Relaxed structures from a DFT study of an adatom of Bi on free-standing monolayer 1T-SnS2

They can include metastable forms and reference structures, such as a clean host or a free molecule. Learned potentials proposed many of the starting structures, and made any amorphous part.

A slab (BiS72Sn36, charge +1, net moment 2 μB), relaxed in r2SCAN+rVV10:
109
Lattice="21.931 0 0 -10.9655 18.9928 0 0 0 19" pbc="T T F"
S 20.102 1.038 6.831
S 1.871 1.079 6.777
S 5.497 1.057 6.815
S 9.139 1.055 6.823
S 12.781 1.057 6.817
S 16.404 1.08 6.778
S 0.002 4.216 6.824
S 3.665 4.229 6.815
S 7.315 4.221 6.819
S 10.963 4.221 6.82
S 14.611 4.229 6.816
S 18.275 4.216 6.824
S -1.827 7.383 6.83
S 1.829 7.385 6.827
S 5.485 7.384 6.822
S 9.139 7.38 6.819
S 12.793 7.384 6.822
S 16.449 7.385 6.828
S 7.307 10.537 6.815
S 10.97 10.536 6.814
S -3.654 10.55 6.831
S 0.001 10.551 6.831
S 3.657 10.551 6.827
S 14.622 10.55 6.827
S -5.483 13.717 6.829
S -1.826 13.716 6.831
S 1.831 13.718 6.831
S 5.488 13.718 6.825
S 9.139 13.663 6.776
S 12.791 13.716 6.823
S -7.312 16.884 6.823
S -3.654 16.882 6.827
S 0.002 16.882 6.829
S 3.66 16.884 6.826
S 7.329 16.892 6.835
S 10.951 16.888 6.83
Sn 0.087 0.049 8.208
Sn 18.186 0.053 8.21
Sn 9.141 15.72 8.209
Sn 3.69 0.004 8.277
Sn 7.32 0 8.29
Sn 10.957 0 8.292
Sn 14.587 0.004 8.28
Sn -1.827 3.181 8.287
Sn 1.85 3.191 8.278
Sn 5.495 3.171 8.284
Sn 9.139 3.166 8.29
Sn 12.782 3.171 8.285
Sn 16.427 3.192 8.279
Sn -3.656 6.339 8.293
Sn 0.003 6.339 8.293
Sn 3.662 6.337 8.29
Sn 7.313 6.329 8.289
Sn 10.965 6.329 8.289
Sn 14.616 6.338 8.291
Sn -5.48 9.496 8.294
Sn -1.826 9.498 8.297
Sn 1.827 9.496 8.295
Sn 5.48 9.486 8.29
Sn 9.139 9.481 8.283
Sn 12.798 9.486 8.289
Sn 7.299 12.628 8.278
Sn 10.98 12.627 8.277
Sn -7.302 12.655 8.292
Sn -3.651 12.659 8.297
Sn -0.001 12.659 8.298
Sn 3.65 12.655 8.294
Sn -9.123 15.818 8.287
Sn -5.473 15.823 8.293
Sn -1.826 15.824 8.295
Sn 1.821 15.823 8.294
Sn 5.471 15.819 8.29
S 0.008 2.093 9.735
S 3.654 2.108 9.743
S 14.624 2.109 9.744
S 18.269 2.095 9.737
S 9.139 11.607 9.742
S 7.33 14.772 9.736
S 10.951 14.771 9.735
S 9.142 17.938 9.696
S -9.147 17.95 9.735
S 5.494 17.952 9.737
S 7.31 2.109 9.756
S 10.967 2.109 9.757
S -1.827 5.268 9.761
S 1.829 5.274 9.757
S 5.483 5.273 9.755
S 9.139 5.275 9.756
S 12.794 5.274 9.756
S 16.449 5.275 9.758
S -3.654 8.439 9.764
S 0.001 8.439 9.764
S 3.656 8.44 9.761
S 7.312 8.441 9.755
S 10.966 8.441 9.755
S 14.622 8.441 9.761
S -5.482 11.607 9.763
S -1.826 11.606 9.766
S 1.83 11.606 9.764
S 5.485 11.605 9.758
S 12.794 11.605 9.757
S -7.315 14.774 9.759
S -3.656 14.771 9.763
S 0.002 14.771 9.764
S 3.662 14.774 9.762
S -5.483 17.937 9.757
S -1.827 17.936 9.762
S 1.829 17.937 9.759
Bi 9.227 18.003 12.224

A slab (BiS72Sn36, charge +2, net moment 1 μB), relaxed in HSE06:
109
Lattice="21.9573 0 0 -10.9787 19.0156 0 0 0 19" pbc="T T F"
S 3.749 4.29 6.999
S 9.139 13.626 7.002
S 9.154 1.048 7.11
S 12.815 1.047 7.141
S 1.789 1.091 7.13
S 5.485 1.058 7.091
S 7.35 4.229 7.07
S 10.991 4.219 7.094
S 14.635 4.228 7.122
S 5.498 7.416 7.092
S 9.159 7.39 7.075
S 12.821 7.388 7.095
S 16.48 7.394 7.142
S 7.306 10.548 7.093
S 10.992 10.537 7.072
S 3.651 10.57 7.149
S 14.648 10.564 7.111
S -5.487 13.738 7.129
S 12.804 13.738 7.094
S -7.342 16.915 7.115
S -3.663 16.898 7.129
S 10.929 16.922 7.133
S 16.471 1.06 7.19
S -0.027 4.164 7.233
S 18.297 4.221 7.192
S -1.824 7.376 7.185
S 1.814 7.392 7.151
S -3.648 10.562 7.154
S -0.003 10.563 7.172
S -1.825 13.731 7.16
S 1.83 13.738 7.172
S 5.485 13.75 7.152
S 0.008 16.895 7.154
S 3.68 16.907 7.185
S 7.359 16.957 7.234
S 20.099 1.074 7.27
Sn 2.014 3.282 8.395
Sn 9.143 15.633 8.399
Sn 5.553 3.18 8.514
Sn 9.165 3.17 8.545
Sn 7.34 6.344 8.53
Sn 10.983 6.336 8.54
Sn 9.155 9.488 8.532
Sn 12.816 9.494 8.546
Sn 11.001 12.618 8.517
Sn -10.959 19.005 8.55
Sn 3.687 0.002 8.552
Sn 14.601 0.001 8.628
Sn 12.789 3.173 8.572
Sn 16.402 3.207 8.605
Sn -3.679 6.371 8.63
Sn 0.006 6.365 8.64
Sn 3.695 6.389 8.551
Sn 14.625 6.354 8.573
Sn -5.491 9.518 8.586
Sn -1.831 9.52 8.625
Sn 1.829 9.521 8.611
Sn 5.493 9.506 8.572
Sn 7.294 12.622 8.553
Sn -7.31 12.669 8.56
Sn -3.657 12.679 8.602
Sn -0.005 12.68 8.626
Sn 3.648 12.672 8.612
Sn -9.136 15.823 8.556
Sn -5.482 15.842 8.576
Sn -1.83 15.844 8.601
Sn 1.819 15.842 8.625
Sn 5.47 15.829 8.642
Sn -3.648 19.012 8.558
Sn -0.01 19.012 8.586
Sn 18.22 0.044 8.687
Sn 20.051 3.216 8.689
S 7.314 2.117 9.998
S 10.966 2.117 10.023
S 3.635 2.15 9.952
S 1.873 5.239 9.996
S 5.499 5.275 9.974
S 9.15 5.283 9.99
S 12.799 5.287 10.014
S 3.673 8.447 10.04
S 7.332 8.444 9.998
S 10.979 8.451 9.991
S 14.629 8.461 10.024
S -5.503 11.63 10.037
S 5.5 11.612 10.041
S 9.16 11.617 9.976
S 12.802 11.624 10
S -7.338 14.797 10.019
S -3.674 14.799 10.047
S 7.378 14.775 9.998
S 10.935 14.794 9.956
S -9.178 17.977 10.007
S -5.505 17.973 10.017
S -1.845 17.967 10.037
S 14.612 2.124 10.057
S 18.235 2.149 10.141
S -1.833 5.304 10.106
S 16.445 5.299 10.058
S -3.67 8.468 10.069
S 0.011 8.454 10.082
S -1.837 11.626 10.073
S 1.833 11.619 10.073
S -0.008 14.794 10.073
S 3.662 14.78 10.083
S 1.812 17.96 10.069
S 5.471 17.953 10.105
S -0.073 2.076 10.196
S 9.146 18.043 10.195
Bi 20.687 0.735 12.001

A slab (BiS72Sn36, charge +1), relaxed in HSE06:
109
Lattice="21.9573 0 0 -10.9787 19.0156 0 0 0 19" pbc="T T F"
S 5.487 1.07 7.597
S 9.157 1.068 7.604
S 3.654 4.227 7.629
S 7.32 4.229 7.611
S 10.986 4.222 7.628
S -1.835 7.383 7.623
S 1.835 7.388 7.616
S 5.488 7.395 7.615
S 9.147 7.392 7.607
S 12.804 7.383 7.6
S 16.477 7.38 7.615
S -3.655 10.557 7.566
S 0.007 10.56 7.581
S 3.667 10.563 7.611
S 7.315 10.569 7.619
S 10.967 10.56 7.589
S 14.636 10.558 7.559
S -5.489 13.736 7.551
S -1.821 13.736 7.565
S 1.837 13.745 7.616
S 12.802 13.745 7.588
S -7.331 16.907 7.593
S -3.655 16.911 7.562
S 0.017 16.905 7.613
S 1.809 1.062 7.68
S 12.83 1.057 7.693
S 16.355 1.124 7.709
S 20.237 1.125 7.703
S -0.011 4.213 7.695
S 14.65 4.209 7.693
S 5.495 13.752 7.684
S 9.136 13.752 7.67
S 7.316 16.779 7.697
S 3.682 16.919 7.749
S 10.953 16.921 7.729
S 18.298 4.201 7.755
Sn 18.298 0.002 8.61
Sn 7.32 -0.002 9.034
Sn -5.49 9.522 9.022
Sn -1.828 9.522 9.034
Sn 12.811 9.51 9.027
Sn -7.308 12.67 9.005
Sn -3.659 12.678 9.001
Sn -0.01 12.67 9.031
Sn -5.477 15.842 9.008
Sn -1.841 15.842 9.022
Sn 1.862 3.189 9.117
Sn 5.499 3.177 9.068
Sn 9.14 3.177 9.07
Sn 12.777 3.189 9.121
Sn 3.67 6.344 9.078
Sn 7.319 6.34 9.065
Sn 10.968 6.344 9.067
Sn -3.659 6.387 9.114
Sn 0.019 6.38 9.089
Sn 14.62 6.379 9.079
Sn 1.828 9.51 9.052
Sn 5.491 9.497 9.072
Sn 9.148 9.498 9.059
Sn 3.635 12.642 9.08
Sn 7.319 12.641 9.105
Sn 11.004 12.642 9.054
Sn -9.107 15.823 9.08
Sn 1.789 15.824 9.107
Sn -7.276 19.013 9.063
Sn -0.043 19.013 9.079
Sn -1.795 3.263 9.232
Sn 16.433 3.263 9.234
Sn 5.427 15.771 9.222
Sn 9.212 15.771 9.208
Sn -10.882 19.001 9.215
Sn 3.564 19.001 9.231
S 3.684 2.112 10.534
S 7.319 2.104 10.506
S 10.954 2.116 10.541
S 1.845 5.299 10.546
S 5.497 5.285 10.521
S 9.144 5.287 10.518
S 12.794 5.304 10.54
S 7.323 8.448 10.516
S -3.663 8.501 10.512
S 0.004 8.489 10.513
S 3.656 8.457 10.517
S 10.986 8.46 10.5
S 14.631 8.492 10.496
S -5.485 11.63 10.461
S -1.841 11.629 10.475
S 1.802 11.603 10.508
S 5.484 11.602 10.537
S 9.162 11.603 10.523
S 12.837 11.604 10.481
S -7.281 14.768 10.485
S -3.664 14.783 10.462
S -0.042 14.769 10.508
S -5.459 17.944 10.487
S -1.865 17.945 10.498
S 0.014 2.116 10.62
S 14.625 2.121 10.627
S -1.786 5.394 10.593
S 16.423 5.397 10.59
S 3.587 14.697 10.584
S 11.057 14.696 10.56
S 7.324 14.776 10.61
S -9.029 17.938 10.566
S 1.711 17.941 10.586
S 18.299 2.628 10.887
S 5.045 17.7 10.882
S 9.599 17.698 10.869
Bi 7.324 19.012 11.449

A slab (BiS72Sn36, charge +1, net moment 2 μB), relaxed in HSE06:
109
Lattice="21.9573 0 0 -10.9787 19.0156 0 0 0 19" pbc="T T F"
S 20.128 1.032 6.836
S 1.866 1.077 6.77
S 5.5 1.059 6.792
S 9.149 1.058 6.793
S 12.798 1.06 6.79
S 16.431 1.079 6.766
S 0 4.218 6.806
S 3.667 4.233 6.792
S 7.322 4.227 6.791
S 10.976 4.228 6.79
S 14.631 4.234 6.789
S 18.3 4.219 6.804
S -1.829 7.391 6.802
S 1.83 7.394 6.799
S 5.491 7.394 6.793
S 9.149 7.392 6.79
S 12.808 7.395 6.792
S 16.469 7.394 6.798
S -3.659 10.565 6.8
S 0.001 10.565 6.8
S 3.662 10.566 6.799
S 7.317 10.554 6.79
S 10.982 10.554 6.79
S 14.638 10.566 6.799
S -5.492 13.737 6.803
S -1.829 13.734 6.8
S 1.835 13.737 6.802
S 5.497 13.74 6.805
S 9.15 13.69 6.766
S 12.803 13.739 6.806
S -7.326 16.906 6.807
S -3.66 16.904 6.8
S 0.003 16.904 6.799
S 3.669 16.906 6.805
S 7.346 16.918 6.84
S 10.958 16.915 6.837
Sn 3.695 0.006 8.245
Sn 7.329 0.002 8.247
Sn 10.97 0.002 8.246
Sn 14.604 0.007 8.243
Sn 0.087 0.051 8.205
Sn 18.208 0.055 8.201
Sn 1.852 3.197 8.245
Sn 5.502 3.176 8.243
Sn 9.149 3.172 8.244
Sn 12.797 3.177 8.241
Sn 16.446 3.198 8.242
Sn 3.666 6.347 8.247
Sn 7.321 6.338 8.244
Sn 10.977 6.338 8.244
Sn 14.633 6.347 8.245
Sn -5.486 9.509 8.248
Sn 1.829 9.51 8.249
Sn 5.486 9.499 8.246
Sn 9.15 9.494 8.242
Sn 12.813 9.499 8.246
Sn 7.307 12.644 8.243
Sn 10.993 12.643 8.243
Sn 9.152 15.74 8.201
Sn -1.829 15.845 8.249
Sn -1.829 3.187 8.259
Sn -3.661 6.349 8.251
Sn 0.003 6.348 8.252
Sn -1.829 9.512 8.251
Sn -7.311 12.671 8.252
Sn -3.656 12.676 8.251
Sn -0.001 12.676 8.251
Sn 3.654 12.672 8.252
Sn -9.133 15.838 8.261
Sn -5.48 15.844 8.253
Sn 1.822 15.844 8.252
Sn 5.477 15.839 8.261
S 0.011 2.107 9.697
S 3.662 2.114 9.692
S 7.32 2.114 9.697
S 10.979 2.114 9.696
S 14.638 2.115 9.69
S 18.286 2.107 9.695
S -1.829 5.282 9.707
S 1.832 5.286 9.703
S 5.49 5.283 9.696
S 9.15 5.282 9.695
S 12.809 5.283 9.695
S 16.467 5.286 9.701
S -3.658 8.453 9.703
S 0 8.453 9.703
S 3.659 8.453 9.701
S 7.32 8.451 9.696
S 10.979 8.451 9.695
S 14.64 8.452 9.7
S -5.487 11.621 9.703
S -1.829 11.621 9.703
S 1.83 11.621 9.703
S 5.489 11.618 9.702
S 9.15 11.619 9.69
S 12.811 11.617 9.702
S -7.319 14.79 9.709
S -3.658 14.789 9.704
S 0.001 14.79 9.703
S 3.662 14.791 9.708
S 7.333 14.784 9.696
S 10.968 14.783 9.696
S -9.149 17.972 9.698
S -5.485 17.96 9.703
S -1.829 17.958 9.701
S 1.827 17.96 9.702
S 5.491 17.974 9.695
S 9.153 17.962 9.697
Bi 9.21 18.001 12.234

A slab (BiS72Sn36, net moment 1 μB), relaxed in HSE06:
109
Lattice="21.9573 0 0 -10.9787 19.0156 0 0 0 19" pbc="T T F"
S 5.48 1.064 7.586
S 9.155 1.067 7.583
S 3.651 4.218 7.611
S 7.321 4.23 7.592
S 10.984 4.218 7.612
S -1.831 7.385 7.604
S 1.828 7.387 7.591
S 5.494 7.399 7.595
S 9.145 7.398 7.597
S 12.81 7.389 7.597
S 16.468 7.383 7.607
S -3.661 10.557 7.56
S -0.003 10.552 7.56
S 3.668 10.564 7.59
S 7.317 10.572 7.616
S 10.972 10.567 7.597
S 14.632 10.554 7.567
S -5.49 13.734 7.557
S -1.838 13.73 7.552
S 1.833 13.741 7.595
S 12.798 13.742 7.605
S -7.328 16.902 7.598
S -3.666 16.899 7.554
S 0.006 16.9 7.591
S 1.824 1.059 7.671
S 12.81 1.054 7.665
S 16.37 1.125 7.69
S 20.225 1.118 7.689
S -0.007 4.211 7.677
S 14.654 4.209 7.68
S 18.291 4.191 7.732
S 5.484 13.75 7.673
S 9.15 13.758 7.682
S 7.323 16.778 7.701
S 3.667 16.894 7.72
S 10.954 16.896 7.731
Sn 18.297 0.003 8.613
Sn 7.32 6.341 9.046
Sn -5.49 9.516 9.022
Sn -1.83 9.516 9.018
Sn 1.826 9.509 9.028
Sn 12.811 9.509 9.034
Sn -7.31 12.67 9.02
Sn -3.661 12.675 8.999
Sn -0.014 12.668 9.012
Sn -5.479 15.841 9.013
Sn -1.845 15.84 9.008
Sn -3.66 19.012 9.021
Sn 1.859 3.185 9.107
Sn 5.499 3.176 9.051
Sn 9.141 3.175 9.051
Sn 12.782 3.181 9.105
Sn 3.669 6.343 9.055
Sn 10.971 6.341 9.057
Sn -3.658 6.375 9.099
Sn 0.017 6.374 9.067
Sn 14.623 6.371 9.071
Sn 5.49 9.502 9.056
Sn 9.147 9.503 9.059
Sn 3.631 12.645 9.061
Sn 11.002 12.648 9.071
Sn 7.317 12.654 9.11
Sn -9.11 15.827 9.095
Sn 1.785 15.822 9.084
Sn -7.276 19.011 9.061
Sn -0.046 19.009 9.056
Sn -1.795 3.255 9.217
Sn 16.439 3.251 9.222
Sn 5.419 15.774 9.213
Sn 9.212 15.779 9.224
Sn -10.88 19.001 9.213
Sn 3.556 18.995 9.206
S 3.689 2.116 10.523
S 7.322 2.113 10.49
S 10.947 2.111 10.521
S 1.845 5.302 10.527
S 5.503 5.287 10.501
S 9.137 5.284 10.502
S 12.796 5.3 10.529
S 7.317 8.445 10.504
S -3.656 8.5 10.502
S 0.006 8.486 10.491
S 3.658 8.46 10.495
S 10.984 8.459 10.498
S 14.631 8.484 10.495
S -5.477 11.624 10.466
S -1.843 11.622 10.463
S 1.805 11.598 10.488
S 5.468 11.596 10.527
S 9.165 11.599 10.532
S 12.832 11.598 10.495
S -7.274 14.774 10.499
S -3.662 14.78 10.46
S -0.043 14.771 10.491
S -5.458 17.946 10.485
S -1.861 17.947 10.483
S 0.031 2.138 10.614
S 14.623 2.133 10.614
S -1.772 5.392 10.578
S 16.416 5.386 10.58
S 3.569 14.69 10.568
S 11.055 14.696 10.579
S 7.322 14.788 10.62
S -9.011 17.942 10.574
S 1.687 17.931 10.566
S 18.302 2.604 10.857
S 5.024 17.691 10.89
S 9.594 17.707 10.877
Bi 7.287 18.958 11.448

A slab (BiS72Sn36, net moment 1 μB), relaxed in HSE06:
109
Lattice="21.9573 0 0 -10.9787 19.0156 0 0 0 19" pbc="T T F"
S 1.874 1.087 7.077
S 5.502 1.062 7.133
S 3.694 4.257 7.137
S -5.478 13.723 7.142
S 9.139 13.686 7.134
S 12.81 13.72 7.132
S -7.309 16.897 7.106
S -3.644 16.899 7.142
S 10.978 16.85 7.074
S 16.436 1.037 7.195
S 9.155 1.054 7.159
S 12.802 1.054 7.185
S 20.027 1.114 7.184
S -0.022 4.226 7.237
S 7.332 4.233 7.156
S 10.984 4.224 7.171
S 14.631 4.23 7.185
S 18.298 4.264 7.194
S -1.823 7.397 7.207
S 1.824 7.398 7.199
S 5.49 7.402 7.176
S 9.15 7.394 7.165
S 12.812 7.391 7.171
S 16.467 7.403 7.185
S 10.979 10.55 7.154
S -3.654 10.562 7.176
S 0.004 10.564 7.191
S 3.654 10.567 7.192
S 7.313 10.561 7.175
S 14.643 10.56 7.158
S -1.822 13.729 7.169
S 1.832 13.73 7.191
S 5.484 13.738 7.198
S 0.004 16.899 7.176
S 3.661 16.896 7.207
S 7.306 16.924 7.236
Sn -10.952 19 8.405
Sn 1.917 3.207 8.563
Sn 5.515 3.167 8.599
Sn 9.153 3.167 8.615
Sn 12.799 3.169 8.636
Sn 16.44 3.186 8.644
Sn 7.324 6.34 8.618
Sn 10.979 6.338 8.622
Sn 14.634 6.347 8.636
Sn 3.668 6.357 8.634
Sn -5.492 9.518 8.624
Sn -1.83 9.514 8.643
Sn 1.829 9.513 8.645
Sn 5.49 9.508 8.635
Sn 9.151 9.503 8.617
Sn 12.813 9.505 8.614
Sn -7.314 12.678 8.593
Sn -3.658 12.679 8.611
Sn -0.001 12.678 8.634
Sn 3.655 12.676 8.645
Sn 7.308 12.661 8.633
Sn 10.993 12.656 8.597
Sn -9.134 15.842 8.56
Sn -5.486 15.845 8.579
Sn -1.831 15.845 8.612
Sn 1.825 15.844 8.642
Sn 9.161 15.752 8.561
Sn -7.308 19.005 8.562
Sn -3.658 19.011 8.595
Sn -0.009 19.013 8.625
Sn 18.228 0.041 8.661
Sn 20.058 3.21 8.661
Sn -3.671 6.365 8.657
Sn 0 6.35 8.673
Sn 5.48 15.841 8.672
Sn 3.631 19.012 8.657
S 3.685 2.095 10.037
S -7.329 14.798 10.031
S 11.009 14.775 10.036
S -9.153 17.96 9.992
S -5.5 17.964 10.032
S -0.069 2.117 10.117
S 7.319 2.109 10.056
S 10.965 2.112 10.077
S 14.603 2.117 10.098
S 18.239 2.146 10.135
S -1.844 5.321 10.122
S 1.855 5.283 10.088
S 5.498 5.275 10.062
S 9.146 5.282 10.067
S 12.799 5.288 10.08
S 16.447 5.311 10.099
S 7.327 8.447 10.074
S -3.673 8.474 10.096
S 0.006 8.464 10.108
S 3.666 8.452 10.093
S 10.978 8.454 10.067
S 14.632 8.464 10.077
S -5.495 11.635 10.063
S -1.837 11.631 10.082
S 1.828 11.622 10.095
S 5.493 11.616 10.092
S 9.16 11.618 10.061
S 12.812 11.623 10.054
S -3.668 14.795 10.053
S -0.012 14.791 10.082
S 3.652 14.779 10.107
S 7.33 14.767 10.086
S -1.845 17.958 10.063
S 1.804 17.96 10.096
S 5.449 17.952 10.122
S 9.109 18.021 10.118
Bi 20.914 0.607 11.926

A slab (BiS72Sn36, charge -1), relaxed in r2SCAN+rVV10:
109
Lattice="21.931 0 0 -10.9655 18.9928 0 0 0 19" pbc="T T F"
S -3.655 10.531 7.53
S 0.005 10.521 7.54
S 14.616 10.522 7.541
S -5.473 13.707 7.523
S -1.838 13.707 7.522
S -3.655 16.86 7.518
S 1.839 1.052 7.644
S 5.468 1.061 7.555
S 9.153 1.061 7.554
S 12.782 1.052 7.642
S 3.648 4.199 7.591
S 7.31 4.223 7.571
S 10.973 4.199 7.59
S -1.818 7.364 7.58
S 1.82 7.374 7.575
S 5.496 7.392 7.587
S 9.125 7.392 7.587
S 12.801 7.374 7.575
S 16.439 7.364 7.58
S 3.667 10.548 7.589
S 10.954 10.549 7.59
S 7.311 10.553 7.623
S 1.847 13.719 7.589
S 12.775 13.719 7.59
S -7.321 16.872 7.571
S 0.011 16.872 7.57
S 16.361 1.112 7.675
S 20.192 1.112 7.676
S -0.009 4.195 7.659
S 14.631 4.195 7.658
S 18.276 4.158 7.71
S 5.471 13.738 7.687
S 9.151 13.738 7.687
S 7.311 16.744 7.713
S 3.674 16.846 7.716
S 10.947 16.846 7.717
Sn 7.31 18.988 8.636
Sn 5.492 3.164 9.044
Sn 9.129 3.164 9.043
Sn -1.827 9.491 9.008
Sn 1.825 9.489 9.032
Sn 12.796 9.489 9.033
Sn 16.448 9.491 9.009
Sn -7.298 12.644 9.01
Sn -3.655 12.649 8.982
Sn -0.012 12.645 9.009
Sn -5.469 15.813 8.995
Sn -1.841 15.813 8.994
Sn -7.263 18.979 9.048
Sn -3.655 18.981 9.005
Sn -0.047 18.979 9.047
Sn 1.856 3.168 9.104
Sn 12.765 3.168 9.103
Sn -3.655 6.348 9.094
Sn 3.665 6.327 9.057
Sn 7.311 6.327 9.051
Sn 10.957 6.327 9.057
Sn 0.017 6.352 9.065
Sn 14.604 6.352 9.065
Sn 5.485 9.487 9.074
Sn 9.136 9.487 9.074
Sn 3.63 12.625 9.083
Sn 7.311 12.64 9.144
Sn 10.992 12.625 9.084
Sn -9.095 15.799 9.095
Sn 1.785 15.799 9.094
Sn -1.794 3.233 9.219
Sn 16.414 3.233 9.218
Sn 5.414 15.754 9.248
Sn 9.207 15.754 9.249
Sn -10.858 18.968 9.211
Sn 3.548 18.968 9.21
S 3.692 2.1 10.533
S 7.311 2.108 10.498
S 10.929 2.1 10.532
S 1.835 5.283 10.543
S 5.504 5.265 10.518
S 9.118 5.265 10.518
S 12.786 5.283 10.543
S 3.648 8.447 10.52
S 7.31 8.423 10.534
S 10.973 8.447 10.521
S -3.655 8.489 10.508
S 0.003 8.464 10.503
S 14.618 8.463 10.503
S -5.458 11.595 10.469
S -1.852 11.595 10.468
S 1.802 11.57 10.512
S 12.819 11.57 10.513
S -7.256 14.754 10.506
S -3.655 14.751 10.459
S -0.053 14.754 10.505
S -5.453 17.914 10.486
S -1.856 17.913 10.486
S 0.031 2.142 10.636
S 14.59 2.141 10.635
S -1.76 5.364 10.594
S 16.381 5.364 10.594
S 5.448 11.571 10.571
S 9.172 11.571 10.572
S 3.561 14.666 10.607
S 11.059 14.665 10.608
S -8.974 17.904 10.587
S 1.664 17.904 10.586
S 7.31 14.785 10.677
S 18.276 2.575 10.863
S 5.013 17.675 10.924
S 9.607 17.676 10.925
Bi 7.309 18.891 11.482

A slab (BiS72Sn36, charge -1), relaxed in r2SCAN+rVV10:
109
Lattice="21.931 0 0 -10.9655 18.9928 0 0 0 19" pbc="T T F"
S 1.91 1.129 7.076
S 20.02 1.129 7.079
S 5.533 1.083 7.182
S 9.15 1.057 7.237
S 12.782 1.057 7.239
S 16.397 1.083 7.186
S 3.669 4.236 7.193
S 7.322 4.227 7.221
S 10.966 4.215 7.234
S 14.609 4.227 7.223
S 18.262 4.236 7.196
S -0.001 4.255 7.156
S -1.827 7.417 7.21
S 1.827 7.417 7.209
S 5.484 7.398 7.224
S 9.136 7.385 7.231
S 12.795 7.385 7.232
S 16.446 7.397 7.226
S 7.298 10.527 7.232
S 10.965 10.519 7.221
S 14.633 10.527 7.231
S -3.652 10.553 7.237
S 0 10.561 7.237
S 3.652 10.554 7.238
S -5.464 13.724 7.242
S -1.823 13.724 7.248
S 1.823 13.724 7.249
S 5.464 13.724 7.246
S 9.101 13.679 7.209
S 12.829 13.679 7.208
S 10.964 16.691 7.155
S -7.31 16.85 7.247
S -3.65 16.87 7.244
S 3.65 16.87 7.247
S 0 16.878 7.252
S 7.31 16.85 7.251
Sn -0.001 0.028 8.403
Sn 3.711 0.061 8.595
Sn 18.219 0.062 8.599
Sn -1.817 3.179 8.626
Sn 1.817 3.179 8.624
Sn 10.965 0 8.715
Sn 5.486 3.188 8.673
Sn 9.138 3.167 8.7
Sn 12.792 3.167 8.702
Sn 16.445 3.188 8.677
Sn -3.649 6.336 8.681
Sn 0 6.336 8.663
Sn 3.649 6.336 8.679
Sn 7.307 6.334 8.697
Sn 10.965 6.328 8.703
Sn 14.623 6.334 8.699
Sn -5.476 9.49 8.701
Sn -1.826 9.499 8.696
Sn 1.826 9.499 8.697
Sn 5.476 9.49 8.701
Sn 9.131 9.486 8.7
Sn 12.799 9.486 8.7
Sn -7.296 12.638 8.703
Sn 7.296 12.638 8.705
Sn 10.965 12.622 8.676
Sn -3.654 12.662 8.711
Sn 0 12.664 8.713
Sn 3.653 12.662 8.713
Sn 9.147 15.743 8.669
Sn 12.784 15.744 8.667
Sn -5.482 15.824 8.72
Sn -1.828 15.827 8.716
Sn 1.828 15.827 8.718
Sn 5.482 15.824 8.724
Sn -3.646 18.99 8.701
Sn 3.645 18.99 8.704
S 0 2.142 10.074
S 3.65 2.144 10.112
S 18.282 2.144 10.116
S -1.825 5.26 10.126
S 1.825 5.259 10.125
S 7.303 2.124 10.153
S 10.965 2.119 10.173
S 14.628 2.125 10.157
S 5.486 5.27 10.155
S 9.135 5.269 10.166
S 12.795 5.269 10.168
S 16.445 5.271 10.157
S -3.651 8.441 10.163
S 0 8.44 10.155
S 3.651 8.44 10.163
S 7.307 8.435 10.169
S 10.965 8.436 10.166
S 14.624 8.436 10.169
S -5.478 11.584 10.176
S -1.828 11.599 10.176
S 1.826 11.599 10.178
S 5.478 11.584 10.178
S 9.134 11.569 10.165
S 12.797 11.57 10.164
S -7.297 14.746 10.172
S 7.297 14.746 10.175
S 10.966 14.7 10.169
S -3.652 14.777 10.185
S -0.001 14.778 10.186
S 3.651 14.777 10.189
S -9.128 17.845 10.171
S 9.129 17.845 10.173
S -5.481 17.946 10.154
S -1.83 17.941 10.181
S 1.828 17.941 10.183
S 5.481 17.946 10.158
Bi 10.966 17.8 11.924
